Relaxed structures from a DFT study of CF3COOH adsorbed on bare Rh(111)

They can include metastable forms and reference structures, such as a clean host or a free molecule. Learned potentials proposed many of the starting structures, and made any amorphous part.

A slab (C2F3HO2Rh64), relaxed in r2SCAN+rVV10 with the first 32 atoms held:
72
Lattice="10.7142 0 0 -5.3571 9.2788 0 0 0 27" pbc="T T F"
Rh 0 1.546 5
Rh 2.679 1.546 5
Rh 5.357 1.546 5
Rh 8.036 1.546 5
Rh -1.339 3.866 5
Rh 1.339 3.866 5
Rh 4.018 3.866 5
Rh 6.696 3.866 5
Rh -2.679 6.186 5
Rh 0 6.186 5
Rh 2.679 6.186 5
Rh 5.357 6.186 5
Rh -4.018 8.506 5
Rh -1.339 8.506 5
Rh 1.339 8.506 5
Rh 4.018 8.506 5
Rh 1.339 0.773 7.187
Rh 4.018 0.773 7.187
Rh 6.696 0.773 7.187
Rh 9.375 0.773 7.187
Rh 0 3.093 7.187
Rh 2.679 3.093 7.187
Rh 5.357 3.093 7.187
Rh 8.036 3.093 7.187
Rh -1.339 5.413 7.187
Rh 1.339 5.413 7.187
Rh 4.018 5.413 7.187
Rh 6.696 5.413 7.187
Rh -2.679 7.732 7.187
Rh 0 7.732 7.187
Rh 2.679 7.732 7.187
Rh 5.357 7.732 7.187
Rh 1.33 2.324 9.324
Rh 4.012 2.321 9.333
Rh 6.692 2.321 9.333
Rh 9.367 2.322 9.334
Rh -2.679 4.645 9.337
Rh 2.67 4.649 9.344
Rh 5.351 4.643 9.334
Rh -0.002 4.65 9.335
Rh -1.334 6.96 9.337
Rh 1.328 6.958 9.334
Rh 6.692 6.961 9.341
Rh -2.673 9.272 9.34
Rh 0.006 9.272 9.344
Rh 5.339 9.277 9.332
Rh 3.991 6.949 9.37
Rh 2.654 9.266 9.366
Rh -0.007 1.552 11.486
Rh 2.657 1.556 11.486
Rh 5.335 1.583 11.483
Rh 8.037 1.569 11.488
Rh 1.326 3.844 11.469
Rh -1.346 3.88 11.492
Rh 4.014 3.861 11.486
Rh 6.692 3.875 11.487
Rh -2.683 6.189 11.492
Rh 2.692 6.178 11.548
Rh 5.368 6.191 11.491
Rh -4.034 8.514 11.488
Rh -1.375 8.53 11.489
Rh 4.024 8.521 11.486
Rh 1.309 8.554 11.539
Rh 0 6.183 11.597
C 0.666 6.782 13.472
O 0.766 8.093 13.451
O 2.012 6.199 13.658
H 1.914 5.256 13.879
F -1.483 6.668 14.486
C -0.213 6.281 14.632
F -0.187 4.931 14.701
F 0.226 6.745 15.807

A slab (C2F3HO2Rh64), relaxed in r2SCAN+rVV10 with the first 32 atoms held:
72
Lattice="10.7142 0 0 -5.3571 9.2788 0 0 0 27" pbc="T T F"
Rh 0 1.546 5
Rh 2.679 1.546 5
Rh 5.357 1.546 5
Rh 8.036 1.546 5
Rh -1.339 3.866 5
Rh 1.339 3.866 5
Rh 4.018 3.866 5
Rh 6.696 3.866 5
Rh -2.679 6.186 5
Rh 0 6.186 5
Rh 2.679 6.186 5
Rh 5.357 6.186 5
Rh -4.018 8.506 5
Rh -1.339 8.506 5
Rh 1.339 8.506 5
Rh 4.018 8.506 5
Rh 1.339 0.773 7.187
Rh 4.018 0.773 7.187
Rh 6.696 0.773 7.187
Rh 9.375 0.773 7.187
Rh 0 3.093 7.187
Rh 2.679 3.093 7.187
Rh 5.357 3.093 7.187
Rh 8.036 3.093 7.187
Rh -1.339 5.413 7.187
Rh 1.339 5.413 7.187
Rh 4.018 5.413 7.187
Rh 6.696 5.413 7.187
Rh -2.679 7.732 7.187
Rh 0 7.732 7.187
Rh 2.679 7.732 7.187
Rh 5.357 7.732 7.187
Rh 2.671 0 9.33
Rh 5.352 0 9.332
Rh 8.03 0.002 9.336
Rh 10.711 0 9.335
Rh 1.335 2.323 9.337
Rh 4.013 2.322 9.336
Rh 6.693 2.325 9.334
Rh 9.369 2.325 9.336
Rh -0.009 4.641 9.33
Rh 2.673 4.642 9.336
Rh 5.355 4.643 9.334
Rh 1.331 6.963 9.332
Rh 4.017 6.961 9.335
Rh -2.683 4.651 9.355
Rh -4.015 6.958 9.354
Rh -1.353 6.956 9.364
Rh 8.029 1.55 11.49
Rh -0.008 1.552 11.489
Rh 2.673 1.552 11.49
Rh 5.35 1.551 11.491
Rh -1.335 3.856 11.486
Rh 1.333 3.871 11.491
Rh 4.009 3.869 11.488
Rh 6.681 3.859 11.482
Rh 0.017 6.186 11.486
Rh 2.669 6.192 11.489
Rh 5.331 6.189 11.484
Rh -4.033 8.529 11.486
Rh -1.342 8.53 11.484
Rh 1.335 8.513 11.492
Rh 4.007 8.512 11.49
Rh -2.683 6.191 11.591
H -0.821 7.26 13.458
O -2.908 6.098 13.719
O -1.038 7.155 14.445
C -2.163 6.528 14.589
C -2.534 6.33 16.072
F 6.982 5.776 16.185
F -1.631 5.533 16.654
F -2.536 7.505 16.706

A slab (C2F3HO2Rh64), relaxed in rev-vdW-DF2 with the first 32 atoms held:
72
Lattice="10.7806 0 0 -5.3903 9.3363 0 0 0 27.1674" pbc="T T F"
Rh 0 1.556 5.031
Rh 2.696 1.556 5.031
Rh 5.39 1.556 5.031
Rh 8.086 1.556 5.031
Rh -1.347 3.89 5.031
Rh 1.347 3.89 5.031
Rh 4.043 3.89 5.031
Rh 6.737 3.89 5.031
Rh -2.696 6.224 5.031
Rh 0 6.224 5.031
Rh 2.696 6.224 5.031
Rh 5.39 6.224 5.031
Rh -4.043 8.559 5.031
Rh -1.347 8.559 5.031
Rh 1.347 8.559 5.031
Rh 4.043 8.559 5.031
Rh 1.347 0.778 7.232
Rh 4.043 0.778 7.232
Rh 6.737 0.778 7.232
Rh 9.433 0.778 7.232
Rh 0 3.112 7.232
Rh 2.696 3.112 7.232
Rh 5.39 3.112 7.232
Rh 8.086 3.112 7.232
Rh -1.347 5.447 7.232
Rh 1.347 5.447 7.232
Rh 4.043 5.447 7.232
Rh 6.738 5.447 7.232
Rh -2.696 7.78 7.232
Rh 0 7.78 7.232
Rh 2.696 7.78 7.232
Rh 5.39 7.78 7.232
Rh 0.004 0.005 9.389
Rh 8.072 0.003 9.397
Rh 1.344 2.34 9.399
Rh 4.038 2.332 9.396
Rh 6.73 2.338 9.396
Rh -1.351 2.35 9.39
Rh -2.699 4.695 9.427
Rh -0.006 4.697 9.425
Rh 2.69 4.672 9.395
Rh 5.386 4.671 9.394
Rh -4.04 7.005 9.403
Rh -1.352 7.012 9.396
Rh 1.33 7.001 9.406
Rh 4.037 7.007 9.394
Rh -2.694 9.333 9.397
Rh -0.009 9.332 9.4
Rh -4.077 8.586 11.549
Rh -0.011 1.564 11.558
Rh 2.691 1.555 11.562
Rh 5.378 1.557 11.562
Rh 8.082 1.567 11.558
Rh -1.351 3.878 11.557
Rh 1.354 3.878 11.561
Rh 4.04 3.89 11.56
Rh 6.725 3.878 11.562
Rh -2.736 6.225 11.602
Rh 0.038 6.224 11.622
Rh 2.717 6.226 11.556
Rh 5.367 6.227 11.556
Rh 1.367 8.576 11.556
Rh 4.038 8.572 11.556
Rh -1.362 8.55 11.659
C -1.215 7.667 13.545
O -0.131 6.899 13.562
O -2.449 6.839 13.701
H -2.176 6.051 14.223
F 3.054 0.118 14.706
F 5.242 0.148 14.673
C -1.232 8.679 14.716
F -1.207 8.021 15.905

A slab (C2F3HO2Rh64), relaxed in vdW-DF2 with the first 32 atoms held:
72
Lattice="11.1738 0 0 -5.5869 9.6768 0 0 0 28.1583" pbc="T T F"
Rh 0 1.612 5.215
Rh 2.794 1.612 5.215
Rh 5.587 1.612 5.215
Rh 8.381 1.612 5.215
Rh -1.396 4.032 5.215
Rh 1.396 4.032 5.215
Rh 4.19 4.032 5.215
Rh 6.983 4.032 5.215
Rh -2.794 6.451 5.215
Rh 0 6.451 5.215
Rh 2.794 6.451 5.215
Rh 5.587 6.451 5.215
Rh -4.19 8.871 5.215
Rh -1.396 8.871 5.215
Rh 1.396 8.871 5.215
Rh 4.19 8.871 5.215
Rh 1.396 0.806 7.495
Rh 4.19 0.806 7.495
Rh 6.983 0.806 7.495
Rh 9.777 0.806 7.495
Rh 0 3.226 7.495
Rh 2.794 3.226 7.495
Rh 5.587 3.226 7.495
Rh 8.381 3.226 7.495
Rh -1.396 5.645 7.495
Rh 1.396 5.645 7.495
Rh 4.19 5.645 7.495
Rh 6.983 5.645 7.495
Rh -2.794 8.064 7.495
Rh 0 8.064 7.495
Rh 2.794 8.064 7.495
Rh 5.587 8.064 7.495
Rh 0.007 0.004 9.726
Rh 8.367 0.003 9.732
Rh -1.399 2.438 9.727
Rh 1.394 2.425 9.738
Rh 4.186 2.414 9.735
Rh 6.976 2.421 9.733
Rh 2.788 4.841 9.732
Rh 5.583 4.84 9.731
Rh -4.185 7.26 9.742
Rh -1.401 7.269 9.736
Rh 1.377 7.255 9.746
Rh 4.184 7.262 9.731
Rh -2.786 9.669 9.738
Rh -0.013 9.669 9.741
Rh -2.796 4.87 9.774
Rh -0.005 4.873 9.773
Rh -0.009 1.62 11.976
Rh 2.794 1.604 11.984
Rh 5.572 1.609 11.983
Rh 8.379 1.622 11.976
Rh -1.4 4.014 11.976
Rh 1.408 4.015 11.982
Rh 4.187 4.027 11.979
Rh 6.967 4.01 11.982
Rh -2.852 6.442 12.024
Rh 2.82 6.452 11.975
Rh 5.557 6.451 11.973
Rh -4.228 8.9 11.964
Rh 1.427 8.894 11.966
Rh 4.187 8.886 11.974
Rh 0.05 6.447 12.057
Rh -1.412 8.855 12.123
O -0.189 7.143 14.06
C -1.253 7.929 14.056
O -2.547 7.107 14.198
H -2.303 6.332 14.745
F 3.207 0.064 15.223
F 5.421 0.07 15.204
C -1.271 8.937 15.237
F -1.26 8.281 16.446
